Relaxed crystal structures

Ba3SnN (Pm-3m), relaxed in r2SCAN+rVV10:
{"group": "Pm-3m", "cell": {"a": 5.5}, "sites": [["Ba", "3c", 0, 0.5, 0.5], ["N", "1b", 0.5, 0.5, 0.5], ["Sn", "1a", 0, 0, 0]]}

Ba3ZnN (C2/m), relaxed in r2SCAN+rVV10:
{"group": "C2/m", "cell": {"a": 13.023, "b": 7.855, "c": 6.86, "beta": 101.63}, "sites": [["Ba", "4i", 0.1604, 0, 0.3314], ["Ba", "8j", 0.0809, 0.2309, 0.792], ["Zn", "4i", 0.3494, 0, 0.7744], ["N", "2a", 0, 0, 0], ["N", "2c", 0, 0, 0.5]]}

Ba2SrSnN (R-3m), relaxed in r2SCAN+rVV10:
{"group": "R-3m", "cell": {"a": 7.523, "c": 29.044}, "sites": [["Ba", "18h", 0.1745, 0.8255, 0.1087], ["Sr", "9e", 0.5, 0, 0], ["Sn", "3a", 0, 0, 0], ["Sn", "6c", 0, 0, 0.2297], ["N", "3b", 0, 0, 0.5], ["N", "6c", 0, 0, 0.385]]}

Ba2SrSnN (Imma), relaxed in r2SCAN+rVV10:
{"group": "Imma", "cell": {"a": 7.748, "b": 10.512, "c": 7.766}, "sites": [["Ba", "8g", 0.25, 0.0078, 0.25], ["Sr", "4e", 0, 0.25, 0.9829], ["Sn", "4e", 0, 0.25, 0.5053], ["N", "4a", 0, 0, 0]]}

LiBa6SbN2 (P-6m2), relaxed in r2SCAN+rVV10:
{"group": "P-6m2", "cell": {"a": 7.708, "c": 6.773}, "sites": [["Ba", "3j", 0.1572, 0.8428, 0], ["Ba", "3k", 0.8447, 0.1553, 0.5], ["N", "2g", 0, 0, 0.2483], ["Sb", "1d", "1/3", "2/3", 0.5], ["Li", "1e", "2/3", "1/3", 0]]}

Ba2SrSnN (Cmcm), relaxed in r2SCAN+rVV10:
{"group": "Cmcm", "cell": {"a": 7.492, "b": 13.152, "c": 6.558}, "sites": [["Ba", "8g", 0.2413, 0.9176, 0.25], ["Sr", "4c", 0, 0.1469, 0.25], ["Sn", "4c", 0, 0.3311, 0.75], ["N", "4a", 0, 0, 0]]}

LiBa2SrN (Cmcm), relaxed in r2SCAN+rVV10:
{"group": "Cmcm", "cell": {"a": 8.048, "b": 14.035, "c": 6.761}, "sites": [["Ba", "8g", 0.2242, 0.9223, 0.25], ["Sr", "4c", 0, 0.1371, 0.25], ["Li", "4c", 0, 0.3319, 0.75], ["N", "4a", 0, 0, 0]]}

Li2Ba5CaN2 (Amm2), relaxed in r2SCAN:
{"group": "Amm2", "cell": {"a": 6.747, "b": 8.234, "c": 13.915}, "sites": [["Ca", "2a", 0, 0, 0.127], ["Ba", "4d", 0, 0.2278, 0.9224], ["Ba", "2b", 0.5, 0, 0.8592], ["Ba", "4e", 0.5, 0.2157, 0.0852], ["Li", "2a", 0, 0, 0.663], ["Li", "2b", 0.5, 0, 0.3425], ["N", "4c", 0.2463, 0, 0.0042]]}

Ba2SrSnN (R-3m), relaxed in LDA:
{"group": "R-3m", "cell": {"a": 7.336, "c": 28.485}, "sites": [["Ba", "18h", 0.1728, 0.8272, 0.1087], ["Sr", "9e", 0.5, 0, 0], ["Sn", "3a", 0, 0, 0], ["Sn", "6c", 0, 0, 0.2306], ["N", "3b", 0, 0, 0.5], ["N", "6c", 0, 0, 0.3858]]}
